Relaxed surfaces of Nb2P3O12 (R-3c)

Miller indices refer to the conventional cell with roughly a = 8.7 Å, c = 22.1 Å. A slab's termination, or an adsorbate's site, needn't be the most stable one. Unless it was free, the lattice is the bulk crystal's, which may come from another functional.

A (12-32) slab (16 Nb, 96 O and 24 P atoms), relaxed in r2SCAN+rVV10:
136
Lattice="12.4492 0 0 6.1872 13.9297 0 0 0 26.0415" pbc="T T F"
O 14.214 11.548 7.006
O 8.319 11.848 7.053
O 12.362 6.901 7.524
O 5.094 1.904 7.764
P 9.512 5.049 7.849
O 10.503 1.056 8.087
O 4.913 6.634 8.159
O 13.032 9.284 8.273
P 13.804 3.459 8.401
O 10.282 3.876 8.407
O 16.178 9.564 8.437
Nb 14.436 10.681 8.421
O 5.965 10.869 8.463
Nb 7.892 11.216 8.542
P 12.524 7.851 8.612
O 2.632 2.629 8.84
O 9.127 9.734 8.844
O 8.536 5.563 8.917
O 12.649 2.559 9.06
O 10.977 8.073 9.226
P 17.05 10.606 9.171
O 16.113 11.803 9.203
Nb 4.503 2.363 9.28
O 4.9 4.324 9.303
Nb 10.805 2.104 9.382
P 4.866 5.861 9.395
O 13.914 4.668 9.547
O 13.359 7.447 9.837
O 3.999 0.365 9.892
P 9.795 8.794 9.89
O 8.453 12.444 9.888
O 13.507 11.575 9.953
O 8.852 2.149 10.122
O 6.339 2.093 10.222
O 3.625 6.214 10.314
O 6.169 6.216 10.302
O 8.735 7.84 10.381
O 4.996 10.156 10.598
O 11.124 0.613 10.761
P 9.42 13.357 10.755
P 7.609 2.56 10.855
Nb 7.967 5.972 10.853
Nb 14.21 5.95 10.851
O 10.351 9.663 11.02
O 7.599 4.083 11.124
O 11.128 3.403 11.251
O 9.865 5.584 11.364
O 3.899 2.706 11.481
P 13.784 11.641 11.455
O 10.332 12.381 11.514
O 12.337 5.638 11.558
O 2.285 0.1 11.759
P 11.102 4.777 11.819
O 15.081 10.932 11.823
O 13.84 13.113 11.888
P 11.1 0.099 12.167
O 2.331 4.594 12.186
O 12.614 10.945 12.177
O 17.39 12.507 12.167
O 7.641 1.916 12.304
O 14.513 7.344 12.306
Nb 16.971 10.55 12.478
P 3.202 3.403 12.59
Nb 10.711 10.739 12.631
O 7.633 6.48 12.65
O 4.039 8.772 12.806
O 9.839 0.491 12.962
O 12.281 0.717 12.967
O 6.355 10.436 13.074
O 8.798 10.663 13.08
O 2.148 2.381 13.236
Nb 7.926 0.415 13.411
O 11.004 4.674 13.391
P 15.434 7.751 13.452
Nb 1.666 0.604 13.563
O 4.124 3.81 13.736
O 10.996 9.238 13.737
O 6.023 0.208 13.864
O 3.856 6.56 13.855
P 7.536 11.054 13.875
O 7.433 12.577 13.875
O 3.555 0.222 14.219
P 7.534 6.376 14.222
O 10.984 11.971 14.154
O 16.351 11.054 14.283
O 6.299 5.516 14.483
O 14.492 12.703 14.527
O 14.738 8.447 14.56
P 11.04 13.442 14.586
O 8.771 5.57 14.678
O 7.509 7.75 14.791
O 11.037 7.071 14.917
O 8.286 1.491 15.022
Nb 4.426 5.204 15.191
Nb 10.669 5.181 15.189
P 11.028 8.594 15.186
O 7.513 10.54 15.28
P 15.404 11.726 15.286
O 1.191 0.998 15.444
O 9.901 3.313 15.66
O 2.562 4.94 15.728
O 12.468 4.938 15.74
O 12.297 9.061 15.82
O 9.785 9.005 15.92
O 14.638 10.789 16.149
O 11.316 13.508 16.089
P 8.841 2.359 16.151
O 5.278 3.707 16.204
O 16.371 12.64 16.153
O 4.722 6.486 16.495
P 13.771 5.292 16.647
O 13.737 6.829 16.739
Nb 7.831 9.05 16.659
O 7.659 3.08 16.815
Nb 14.133 8.791 16.761
O 8.711 13.281 16.838
P 1.586 0.548 16.871
O 5.988 8.595 16.982
O 10.101 5.59 17.124
O 9.509 1.42 17.198
O 16.004 8.524 17.202
P 6.113 3.302 17.43
Nb 16.932 13.867 17.5
O 0.223 0.285 17.578
Nb 4.2 0.473 17.621
O 2.459 1.59 17.605
O 8.354 7.278 17.634
P 4.833 7.694 17.64
O 5.605 1.87 17.768
O 13.723 4.519 17.883
O 8.133 10.097 17.954
P 9.124 6.105 18.192
O 13.542 9.249 18.278
O 6.275 4.253 18.517
O 16.505 13.236 18.989
O 10.609 13.535 19.035

A (01-18) slab (20 Nb, 120 O and 30 P atoms, net moment 2 μB), relaxed in r2SCAN+rVV10:
170
Lattice="8.7941 0 0 0 21.5482 0 0 0 27.492" pbc="T T F"
O 4.406 5.082 7.329
O 4.979 9.644 7.317
O 4.388 15.856 7.329
O 3.815 20.418 7.317
O 7.617 1.308 7.723
O 1.177 12.082 7.723
P 1.415 2.396 7.962
P 7.379 13.17 7.962
O 2.862 2.9 8.329
O 5.932 13.674 8.329
O 1.5 0.702 8.46
O 5.656 2.765 8.493
O 7.294 11.476 8.46
O 3.138 13.539 8.493
P 6.612 1.592 8.742
P 2.182 12.366 8.742
Nb 4.316 4.193 8.764
Nb 4.478 14.967 8.764
Nb 4.394 9.738 8.891
Nb 4.4 20.512 8.891
O 5.67 0.338 9.027
O 3.124 11.112 9.027
O 0.643 2.955 9.314
O 8.151 13.729 9.314
O 3.767 7.995 9.449
O 5.027 18.769 9.449
O 2.975 5.62 9.635
O 5.819 16.394 9.635
O 5.915 5.264 9.739
O 2.879 16.038 9.739
P 7.304 10.756 9.824
P 1.49 21.53 9.824
O 8.199 9.504 9.868
O 0.595 20.278 9.868
O 5.846 10.251 10.068
O 2.949 21.025 10.068
O 7.212 1.816 10.185
O 1.582 12.59 10.185
P 2.948 6.972 10.283
P 5.846 17.746 10.283
O 1.529 7.56 10.394
O 7.265 18.334 10.394
O 3.944 3.394 10.797
O 7.645 6.775 10.822
O 4.85 14.168 10.797
O 1.149 17.549 10.822
O 1.101 0.93 10.935
P 6.781 5.492 10.946
O 7.693 11.705 10.935
P 2.013 16.266 10.946
Nb 8.748 2.638 11.024
Nb 0.046 13.412 11.024
O 7.772 4.331 11.222
O 1.022 15.105 11.222
Nb 8.771 8.3 11.402
Nb 0.023 19.074 11.402
O 3.589 6.945 11.689
O 5.205 17.72 11.689
O 1.599 3.376 11.895
O 7.195 14.15 11.895
P 3.131 3.315 12.036
P 5.663 14.089 12.036
O 0.95 9.922 12.108
O 7.844 20.696 12.108
O 5.918 5.639 12.21
O 2.876 16.413 12.21
O 7.17 8.918 12.486
O 1.624 19.692 12.486
O 8.111 1.637 12.681
O 3.495 1.969 12.723
O 0.684 12.411 12.681
O 5.299 12.743 12.723
O 3.476 4.475 13.006
O 0.665 7.296 13.011
O 5.318 15.249 13.006
O 8.129 18.07 13.011
P 7.547 0.278 13.11
P 1.247 11.052 13.11
O 6.005 0.398 13.196
O 2.789 11.172 13.196
Nb 4.392 6.165 13.335
Nb 4.402 16.939 13.335
P 6.319 8.998 13.746
O 5.386 10.213 13.666
P 2.475 19.772 13.746
O 3.408 20.987 13.666
O 5.386 7.782 13.826
O 3.408 18.557 13.826
Nb 4.402 1.056 14.157
Nb 4.392 11.83 14.157
O 2.789 6.823 14.296
O 6.005 17.597 14.296
P 1.247 6.943 14.382
P 7.547 17.717 14.382
O 5.318 2.746 14.486
O 0.665 10.699 14.481
O 3.476 13.52 14.486
O 8.129 21.473 14.481
O 5.299 5.252 14.769
O 0.684 5.584 14.811
O 3.495 16.026 14.769
O 8.111 16.358 14.811
O 7.17 9.078 15.006
O 1.624 19.852 15.006
O 2.876 1.582 15.282
O 5.918 12.356 15.282
O 0.95 8.073 15.384
O 7.844 18.848 15.384
P 5.663 3.906 15.456
P 3.131 14.68 15.456
O 7.195 3.845 15.597
O 1.599 14.619 15.597
O 5.205 0.276 15.803
O 3.589 11.05 15.803
Nb 8.771 9.695 16.09
Nb 0.023 20.469 16.09
O 1.022 2.89 16.27
O 7.772 13.664 16.27
P 2.013 1.729 16.546
Nb 0.046 4.583 16.468
P 6.781 12.503 16.546
Nb 8.748 15.358 16.468
O 7.693 6.291 16.557
O 1.101 17.065 16.557
O 1.149 0.446 16.67
O 4.85 3.827 16.695
O 7.645 11.22 16.67
O 3.944 14.601 16.695
O 1.529 10.436 17.098
O 7.265 21.21 17.098
P 5.846 0.249 17.209
P 2.948 11.023 17.209
O 1.582 5.405 17.307
O 7.212 16.179 17.307
O 5.846 7.744 17.424
O 2.949 18.518 17.424
O 8.199 8.491 17.624
O 0.595 19.265 17.624
P 7.304 7.239 17.668
P 1.49 18.013 17.668
O 2.879 1.957 17.753
O 5.915 12.731 17.753
O 5.819 1.601 17.857
O 2.975 12.375 17.857
O 3.767 10.001 18.043
O 5.027 20.775 18.043
O 8.151 4.266 18.178
O 0.643 15.04 18.178
O 3.124 6.883 18.465
O 5.67 17.658 18.465
Nb 4.394 8.257 18.601
Nb 4.4 19.031 18.601
Nb 4.478 3.028 18.728
Nb 4.316 13.802 18.728
P 2.182 5.629 18.75
P 6.612 16.403 18.75
O 3.138 4.456 18.999
O 7.294 6.519 19.032
O 5.656 15.23 18.999
O 1.5 17.293 19.032
O 5.932 4.321 19.163
O 2.862 15.095 19.163
P 7.379 4.825 19.53
P 1.415 15.599 19.53
O 1.177 5.913 19.769
O 7.617 16.687 19.769
O 4.388 2.139 20.163
O 4.979 8.351 20.175
O 4.406 12.913 20.163
O 3.815 19.125 20.175

A (01-12) slab (8 Nb, 48 O and 12 P atoms, net moment 4 μB), relaxed in r2SCAN+rVV10:
68
Lattice="8.7941 0 0 0 8.8117 0 0 0 26.9339" pbc="T T F"
O 3.985 1.812 7.362
O 0.413 6.218 7.362
P 3.246 1.164 8.433
P 1.151 5.57 8.433
O 1.705 1.329 8.464
O 0.948 4.003 8.53
O 2.692 5.735 8.464
O 3.449 8.408 8.53
Nb 0.151 2.368 9.114
Nb 4.246 6.773 9.114
O 7.767 0.786 9.306
O 5.424 5.192 9.306
O 7.203 3.437 9.456
O 5.988 7.842 9.456
O 3.718 1.658 9.879
O 0.68 6.064 9.879
P 6.314 4.362 10.246
P 6.877 8.768 10.246
O 0.694 2.404 10.991
O 3.704 6.81 10.991
O 6.051 0.89 11.145
O 7.14 5.296 11.145
O 5.362 3.567 11.17
O 7.829 7.973 11.17
Nb 4.408 1.917 11.619
Nb 8.783 6.323 11.619
O 3.468 0.211 12.179
O 2.812 2.977 12.18
P 1.287 3.136 12.205
O 0.929 4.617 12.179
O 1.585 7.383 12.18
P 3.11 7.542 12.205
O 5.119 1.979 13.481
O 0.722 2.462 13.452
O 8.072 6.385 13.481
O 3.675 6.868 13.452
P 5.684 1.305 14.729
P 7.507 5.711 14.729
O 7.209 1.464 14.754
O 7.865 4.23 14.755
O 5.982 5.869 14.754
O 5.326 8.636 14.755
Nb 0.011 2.524 15.315
Nb 4.386 6.929 15.315
O 0.965 0.874 15.764
O 1.654 3.551 15.789
O 3.432 5.279 15.764
O 2.743 7.957 15.789
O 5.091 2.037 15.943
O 8.101 6.442 15.943
P 1.917 0.079 16.688
P 2.48 4.485 16.688
O 8.115 2.783 17.055
O 5.077 7.189 17.055
O 2.806 1.004 17.478
O 1.591 5.41 17.478
O 3.37 3.655 17.628
O 1.027 8.061 17.628
Nb 4.548 2.073 17.82
Nb 8.643 6.479 17.82
O 5.345 0.438 18.404
O 7.846 4.844 18.404
O 6.102 3.112 18.47
P 7.643 3.277 18.501
O 7.089 7.518 18.47
P 5.548 7.683 18.501
O 8.382 2.629 19.572
O 4.81 7.034 19.572

A (21-34) slab (20 Nb, 120 O and 30 P atoms, net moment 2 μB), relaxed in r2SCAN+rVV10:
170
Lattice="8.8117 0 0 -0.0352 21.5482 0 0 0 27.4781" pbc="T T F"
O 6.638 9.347 7.258
O 1.67 16.313 7.306
O 6.591 4.382 7.565
O 7.794 20.575 7.657
O 3.332 13.299 7.782
O 8.71 17.988 8.126
P 3.175 6.224 8.162
O 6.074 16.131 8.155
P 0.77 16.739 8.361
P 5.182 17.601 8.377
O 4.686 6.249 8.524
O 2.747 7.917 8.525
O 7.382 6.947 8.62
O 0.482 9.067 8.618
Nb 7.263 8.85 8.738
O 7.735 13.076 8.89
O 8.588 15.616 8.889
Nb 6.415 5.296 8.976
Nb 7.899 19.569 8.994
P 3.694 13.58 9.156
Nb 6.869 14.876 9.248
O 6.252 18.485 9.155
O 3.344 19.695 9.237
P 1.69 8.602 9.403
O 5.202 13.887 9.443
O 2.587 5.615 9.565
O 2.091 0.362 9.728
O 1.508 17.074 9.74
O 4.325 17.071 9.668
O 7.356 10.731 9.84
O 5.655 8.623 9.934
O 2.952 14.744 9.885
P 2.268 20.389 9.924
O 7.938 4.308 10.002
O 0.88 19.749 9.99
O 5.191 3.91 10.143
O 2.344 9.837 10.076
P 7.892 12.11 10.084
O 3.394 12.343 10.134
O 7.279 20.96 10.423
O 0.583 12.016 10.476
O 1.253 7.669 10.554
O 1.008 2.809 10.73
Nb 2.937 16.461 10.775
O 6.702 15.825 10.913
O 6.161 6.347 11.02
P 0.01 3.899 11.133
P 5.418 7.638 11.076
O 3.902 7.433 11.246
O 7.16 12.893 11.241
O 3.676 2.274 11.305
Nb 2.265 11.363 11.256
P 4.482 3.601 11.419
Nb 2.345 6.211 11.355
Nb 2.032 1.275 11.498
O 2.726 20.602 11.615
O 0.778 5.119 11.688
P 7.688 21.326 11.83
O 0.346 0.281 11.944
O 3.532 4.708 11.912
O 1.674 15.469 12.045
O 2.927 18.139 11.957
O 4.429 15.835 12.071
P 5.911 16.046 12.229
O 6.822 0.877 12.431
O 8.045 3.355 12.351
O 5.911 8.413 12.355
O 2.18 12.977 12.431
O 3.717 10.755 12.473
O 5.423 3.314 12.623
O 1.058 10.197 12.579
O 6.279 17.45 12.698
P 3.202 19.461 12.652
O 7.54 20.047 12.703
O 4.709 19.698 12.88
P 1.535 14.263 12.96
O 2.178 6.94 13.192
O 7.788 11.339 13.236
O 0.044 13.956 13.151
O 6.414 14.986 13.215
Nb 7.057 13.14 13.257
O 1.959 1.902 13.547
O 5.162 12.514 13.481
Nb 6.854 2.496 13.599
P 0.027 10.31 13.686
P 4.361 11.231 13.792
Nb 6.346 19.045 13.879
O 2.429 19.639 13.931
O 8.038 9.027 13.997
Nb 6.143 8.401 14.221
O 5.412 10.202 14.242
O 6.786 6.555 14.263
O 4.344 7.585 14.327
O 2.211 14.601 14.286
P 2.853 7.278 14.518
O 8.491 1.843 14.598
O 5.66 1.494 14.775
P 1.186 2.08 14.826
O 6.921 4.091 14.78
O 3.331 11.344 14.899
O 7.777 18.227 14.855
O 2.208 8.564 15.047
O 0.671 10.786 15.005
O 6.378 20.664 15.047
O 7.289 13.128 15.123
O 5.155 18.186 15.127
P 7.289 5.495 15.249
O 8.771 5.706 15.407
O 2.714 6.072 15.433
O 1.461 3.402 15.521
O 4.042 21.26 15.534
P 5.512 0.215 15.648
O 0.856 16.833 15.566
O 3.61 16.422 15.791
O 1.662 0.939 15.863
Nb 2.357 20.266 15.98
Nb 2.044 15.33 16.123
P 8.718 17.94 16.059
O 6.039 8.648 16.238
Nb 2.123 10.178 16.222
O 0.487 14.108 16.233
O 0.713 19.267 16.173
P 4.378 17.642 16.345
P 7.781 13.903 16.402
O 7.039 15.194 16.458
O 6.498 5.716 16.565
Nb 1.452 5.08 16.703
O 3.38 18.732 16.748
O 3.135 13.872 16.924
O 3.806 9.525 17.002
O 5.921 0.581 17.056
O 0.994 9.198 17.344
O 8.009 17.631 17.335
P 5.308 9.431 17.395
O 2.045 11.704 17.402
O 3.508 1.792 17.488
O 7.545 12.918 17.544
O 5.262 17.233 17.477
P 2.12 1.152 17.554
O 1.436 6.797 17.593
O 5.844 10.81 17.638
O 2.88 4.467 17.738
O 2.298 21.179 17.75
O 0.064 4.47 17.81
O 1.801 15.926 17.913
O 7.998 7.654 18.035
P 2.698 12.939 18.076
O 1.044 1.846 18.241
Nb 6.331 6.665 18.23
O 6.948 3.056 18.323
P 0.694 7.961 18.322
Nb 5.301 1.972 18.484
Nb 6.785 16.245 18.502
O 4.612 5.925 18.59
O 5.465 8.465 18.588
Nb 5.937 12.691 18.74
O 3.906 12.474 18.86
O 5.818 14.594 18.858
O 1.641 13.624 18.954
O 8.514 15.292 18.954
P 8.018 3.94 19.101
P 3.618 4.802 19.117
O 7.126 5.41 19.324
P 1.214 15.317 19.316
O 4.49 3.553 19.352
O 1.056 8.242 19.696
O 5.406 0.966 19.821
O 6.609 17.159 19.914
O 2.718 5.228 20.172
O 6.562 12.194 20.22

A (10-11) slab (8 Nb, 48 O and 12 P atoms), relaxed in r2SCAN+rVV10:
68
Lattice="8.7941 0 0 -4.397 7.6362 0 0 0 29.1844" pbc="T T F"
O 0.005 7.201 7.188
O 5.503 4.93 7.987
P 7.541 0.421 8.243
O -0.208 1.382 8.796
Nb -0.088 7.497 8.844
O 6.208 0.749 8.904
O 1.311 3.761 8.913
P -2.47 5.155 9.166
O -1.723 6.516 9.279
O 3.524 1.567 9.442
O -1.408 4.075 9.503
Nb 0.194 3.025 9.958
O 0.829 6.315 10.164
O 5.412 5.222 10.498
P 3.061 1.843 10.887
O 1.552 1.824 10.965
O 3.686 3.18 11.299
P 1.262 5.643 11.445
O -1.237 2.197 11.485
O 2.8 5.712 11.484
O 0.693 4.249 11.561
O 3.627 0.771 11.844
Nb 4.451 4.826 12.032
O 5.994 3.791 12.743
O 0.772 6.412 12.695
P 6.885 2.531 12.764
O 5.024 6.441 13.029
O 5.982 1.36 13.217
Nb 4.42 0.279 13.628
O 3.429 4.319 13.75
O -0.88 2.763 13.906
O -1.602 6.933 14.124
O 3.611 1.908 14.44
P -3.121 6.862 14.357
O 0.786 0.624 14.744
P 3.121 3.306 14.828
O 1.602 3.235 15.06
O 0.88 7.405 15.278
O 5.366 5.849 15.435
Nb -0.023 2.253 15.556
O 7.21 1.172 15.967
O 3.77 3.727 16.155
P 6.307 0.001 16.42
O 2.8 6.377 16.441
O -0.772 3.756 16.49
Nb 4.343 5.342 17.152
O 0.77 1.761 17.34
O -0.693 5.919 17.623
O 5.635 0.335 17.699
P -1.262 4.525 17.739
O 5.994 4.457 17.701
O -3.686 6.988 17.885
O 2.845 0.707 18.22
P 1.336 0.689 18.297
O 3.382 4.946 18.686
O -0.829 3.853 19.021
Nb -0.194 7.143 19.226
O 0.873 0.965 19.742
O 1.408 6.094 19.682
O 1.723 3.652 19.905
P 2.47 5.013 20.019
O 6.983 1.783 20.28
Nb 0.088 2.672 20.34
O -1.311 6.407 20.272
O 4.605 1.15 20.389
P 5.65 2.111 20.942
O 3.291 5.238 21.197
O -0.005 2.967 21.997

A (12-35) slab (20 Nb, 120 O and 30 P atoms, net moment 2 μB), relaxed in r2SCAN+rVV10 with the first 66 atoms held:
170
Lattice="8.8117 0 0 4.3883 22.8494 0 0 0 26.8144" pbc="T T F"
O 9.065 20.713 11.22
O 6.308 6.722 11.324
O 6.405 15.788 11.324
P 7.571 21.028 11.261
O 11.811 21.369 11.429
Nb 6.883 10.524 11.482
O 3.64 2.391 11.607
Nb 1.981 1.312 11.739
O 0.966 3.032 11.659
O 7.405 22.47 11.741
P 7.588 0 11.777
O 0.271 0.289 11.906
O 5.371 4.119 11.967
O 1.902 9.614 12.143
O 5.225 11.374 12.16
O 10.811 18.817 12.181
O 6.848 20.099 12.237
O 8.046 4.693 12.259
O 2.557 6.453 12.276
O 7.899 11.948 12.452
O 4.187 15.777 12.512
P 5.682 16.067 12.642
Nb 11.289 14.755 12.68
O 10.254 16.446 12.678
O 3.493 13.034 12.759
O 9.631 13.676 12.812
Nb 6.387 5.543 12.937
O 5.848 17.547 12.989
O 6.865 0.279 13.095
O 6.963 9.345 13.095
P 10.088 17.888 13.157
O 8.593 18.203 13.199
P 4.432 11.97 13.324
P 8.838 12.558 13.491
O 4.677 6.325 13.615
O 2.017 1.4 13.719
P 3.183 6.64 13.657
O 6.308 15.184 13.72
O 7.423 6.981 13.825
Nb 6.883 18.986 13.878
O 3.64 10.852 14.003
O 3.017 8.082 14.137
Nb 1.981 9.773 14.134
O 9.777 11.494 14.055
P 7.588 8.461 14.173
O 9.083 8.751 14.302
O 5.371 12.581 14.363
O 10.713 18.075 14.539
O 6.422 4.429 14.577
O 2.46 5.711 14.633
O 5.225 19.835 14.556
O 8.046 13.154 14.654
O 11.369 14.914 14.672
O 7.899 20.409 14.847
O 8.611 1.389 14.908
P 1.294 1.679 15.037
Nb 6.901 0.367 15.076
O 5.865 2.058 15.073
O 12.305 21.496 15.155
O 9.631 22.138 15.208
Nb 6.387 14.004 15.332
O 1.459 3.159 15.385
O 6.865 8.74 15.491
O 6.963 17.806 15.49
P 5.699 3.5 15.553
O 4.205 3.815 15.595
O 10.796 11.152 6.927
O 12.173 18.21 7.314
O 2.03 2.05 7.468
O 6.22 12.305 7.565
P 10.138 21.915 7.667
O 8.505 21.763 7.778
O 5.854 22.44 7.908
O 7.873 19.149 8.049
O 5.263 19.737 7.97
Nb 6.881 20.794 8.049
O 5.917 0.589 8.175
P 1.318 1.112 8.32
O 2.465 6.237 8.344
P 8.908 17.917 8.33
O 8.573 1.321 8.417
Nb 10.469 11.851 8.419
P 4.277 18.575 8.38
O 8.644 12.383 8.469
O 2.799 13.377 8.639
O 11.055 15.873 8.644
P 7.091 12.61 8.686
O 6.421 7.36 8.876
O 5.252 17.433 8.913
O 10.561 21.078 8.991
O 7.073 14.16 9.08
O 7.842 16.877 9.09
Nb 6.884 1.947 9.162
P 2.978 14.798 9.297
O 4.53 14.948 9.407
Nb 6.272 15.867 9.415
O 9.666 18.533 9.624
O 12.424 19.096 9.719
O 1.796 1.122 9.831
O 5.26 2.903 9.77
O 10.727 10.533 9.839
O 6.827 20.872 9.932
Nb 2.517 6.335 10.026
O 6.824 11.801 9.998
O 7.892 3.458 10.069
P 5.731 7.59 10.138
O 4.207 7.397 10.217
O 10.26 8.083 10.184
O 3.518 4.576 10.338
O 9.639 5.222 10.402
Nb 10.794 19.857 10.458
O 6.893 0.876 10.739
O 5.951 9.107 10.658
P 10.088 9.454 10.755
O 11.313 14.569 10.785
P 4.424 3.526 10.904
O 8.594 9.799 10.865
P 8.856 4.121 11.062
P 4.414 20.407 15.752
O 4.676 14.729 15.95
P 8.846 21.002 15.91
O 1.958 9.959 16.03
O 1.989 0.803 16.075
P 3.182 15.075 16.06
O 7.319 15.421 16.157
Nb 2.477 4.671 16.357
O 12.443 19.307 16.412
O 9.752 19.952 16.476
O 11.822 16.445 16.63
O 9.063 17.131 16.597
P 7.539 16.938 16.677
O 5.378 21.07 16.745
O 6.447 12.727 16.817
Nb 10.753 18.194 16.788
O 6.443 3.656 16.882
O 7.086 0.557 16.984
O 11.354 13.995 16.976
O 8.01 21.626 17.044
O 9.658 5.432 17.095
O 3.604 5.995 17.191
Nb 6.998 8.661 17.399
O 8.741 9.58 17.407
P 10.292 9.73 17.517
O 5.428 7.652 17.724
O 6.197 10.368 17.734
Nb 6.386 22.581 17.653
O 2.709 3.45 17.823
O 8.018 7.095 17.902
O 6.849 17.168 17.938
P 6.179 11.918 18.128
O 2.216 8.655 18.17
O 10.472 11.151 18.175
O 4.626 12.146 18.345
O 0.309 0.358 18.397
P 8.993 5.953 18.434
Nb 2.801 12.677 18.396
P 7.564 0.566 18.494
P 4.363 6.612 18.484
O 10.805 18.291 18.471
O 2.965 1.09 18.64
Nb 6.389 3.734 18.765
O 8.007 4.791 18.844
O 5.398 5.38 18.766
O 7.416 2.089 18.906
O 4.765 2.765 19.037
P 3.132 2.614 19.147
O 7.05 12.223 19.249
O 11.241 22.478 19.347
O 9.909 6.318 19.5
O 11.286 13.376 19.887

A (02-27) slab (20 Nb, 120 O and 30 P atoms, net moment 2 μB), relaxed in r2SCAN+rVV10:
170
Lattice="8.7941 0 0 4.397 22.8748 0 0 0 26.9814" pbc="T T F"
O 4.194 13.773 6.474
O 3.424 16.503 7.24
O 2.155 6.029 7.441
O 4.596 8.249 7.512
Nb 4.264 14.885 7.74
O 10.422 18.044 7.834
P 12.016 18.036 7.795
O 0.431 0.552 7.952
O 6.133 15.352 8.043
O 4.979 0.15 8.088
P 7.024 11.153 8.051
O 9.584 13.804 8.243
O 8.519 10.098 8.409
O 7.822 17.115 8.528
O 9.662 20.53 8.609
P 2.907 6.154 8.667
O 2.328 9.931 8.692
O 5.72 10.445 8.723
Nb 8.924 18.787 8.825
Nb 4.208 9.174 8.865
P 9.98 22.046 8.974
O 7.334 12.276 9.105
P 6.916 16.077 9.179
O 11.498 22.053 9.203
O 8.272 4.325 9.324
O 3.655 4.973 9.253
P 9.74 10.223 9.35
O 3.6 14.084 9.375
O 3.565 17.82 9.377
O 7.177 19.578 9.444
Nb 8.778 0.211 9.538
O 3.043 7.398 9.488
Nb 8.873 13.407 9.744
O 5.478 21.376 9.753
O 7.704 1.863 9.942
O 9.82 11.599 9.983
O 7.699 15.038 9.958
O 5.91 16.739 10.122
P 7.595 3.366 10.187
O 6.009 3.613 10.293
P 6.294 20.324 10.448
O 1.611 1.142 10.456
O 9.535 9.146 10.456
O 9.593 18.263 10.546
O 9.366 22.122 10.456
O 5.055 8.635 10.581
P 3.084 14.376 10.818
O 10.376 14.225 10.866
Nb 4.471 4.387 11.034
O 5.381 6.18 11.04
O 3.399 2.775 11.059
Nb 4.384 17.594 11.099
O 5.338 19.275 11.084
O 3.488 15.792 11.213
P 5.655 7.597 11.53
P 2.416 1.696 11.59
O 7.177 7.814 11.576
O 7.165 20.885 11.578
O 8.032 3.544 11.711
O 3.773 13.354 11.717
O 2.826 5.331 11.805
O 8.135 12.928 11.803
O 12.653 22.576 11.776
O 11.615 18.419 11.986
P 10.095 18.638 11.965
O 9.821 7.01 12.218
Nb 8.823 8.708 12.207
O 7.855 10.441 12.241
Nb 8.793 21.879 12.219
O 3.309 0.629 12.265
O 9.784 20.088 12.278
O 1.538 2.321 12.679
P 7.552 11.887 12.684
O 5.101 4.122 12.843
O 6.008 12.003 12.765
O 5.221 17.088 12.794
P 1.924 5.94 12.861
O 5.042 7.811 12.914
O 9.417 17.667 12.917
O 10.388 22.748 12.935
P 7.541 0.025 13.034
O 10.42 9.591 13.015
Nb 8.711 3.222 13.444
O 7.791 1.483 13.513
O 1.006 4.887 13.486
O 3.391 11.281 13.496
Nb 4.48 12.945 13.537
O 5.4 14.684 13.469
P 5.65 16.142 13.948
O 2.771 6.576 13.967
O 7.2 16.294 14.047
O 8.149 8.357 14.067
P 2.473 10.227 14.12
O 8.09 12.045 14.138
O 8.171 21.375 14.065
O 7.183 4.165 14.216
O 12.367 21.954 14.188
P 5.639 4.28 14.298
O 2.859 13.846 14.302
O 5.336 5.726 14.74
O 9.882 15.538 14.716
O 7.804 18.954 14.704
Nb 4.368 7.459 14.774
O 3.37 9.157 14.763
Nb 8.795 17.164 14.762
P 7.493 20.404 15.016
O 5.973 20.624 14.996
O 5.056 3.24 15.178
O 10.365 10.837 15.176
O 4.936 16.466 15.205
O 0.624 2.814 15.265
O 5.16 12.623 15.271
O 6.014 8.353 15.406
P 10.775 14.471 15.392
O 10.423 18.157 15.404
P 7.536 8.57 15.451
O 0.909 0.376 15.768
O 7.81 9.987 15.941
Nb 8.72 11.78 15.948
O 9.792 13.392 15.923
O 12.25 19.767 15.898
Nb 4.41 21.448 15.883
O 2.815 1.943 16.116
P 1.313 1.791 16.164
O 8.136 7.532 16.401
O 7.995 20.779 16.435
O 3.656 7.021 16.525
O 11.58 15.026 16.525
O 8.222 16.92 16.525
P 11.295 18.718 16.533
O 7.182 12.555 16.689
P 5.596 12.801 16.794
O 11.678 22.303 16.859
O 5.492 1.129 17.023
O 3.371 4.568 16.999
O 5.487 14.305 17.04
Nb 4.318 2.76 17.237
O 12.11 17.666 17.228
Nb 4.414 15.956 17.444
O 10.148 8.77 17.494
O 10.411 19.464 17.537
O 0.797 2.084 17.606
P 3.451 5.944 17.631
O 5.229 21.223 17.604
O 9.536 11.194 17.728
O 4.919 11.843 17.657
P 6.276 0.091 17.802
O 6.09 16.989 17.778
O 5.857 3.891 17.876
P 7.608 16.996 18.007
Nb 8.983 6.993 18.116
Nb 8.664 20.255 18.157
O 7.471 5.722 18.258
O 2.069 6.237 18.29
P 10.284 10.014 18.315
O 7.926 18.512 18.372
O 9.766 21.927 18.454
O 4.673 6.07 18.572
O 3.608 2.363 18.738
O 7.058 0.816 18.938
P 6.167 5.015 18.931
O 8.213 16.017 18.893
O 3.966 15.615 19.029
O 7.166 20.998 19.147
Nb 8.927 1.282 19.241
P 5.572 21.006 19.186
O 8.595 7.918 19.47
O 2.242 10.139 19.541
O 5.37 22.539 19.741
O 8.997 2.394 20.507
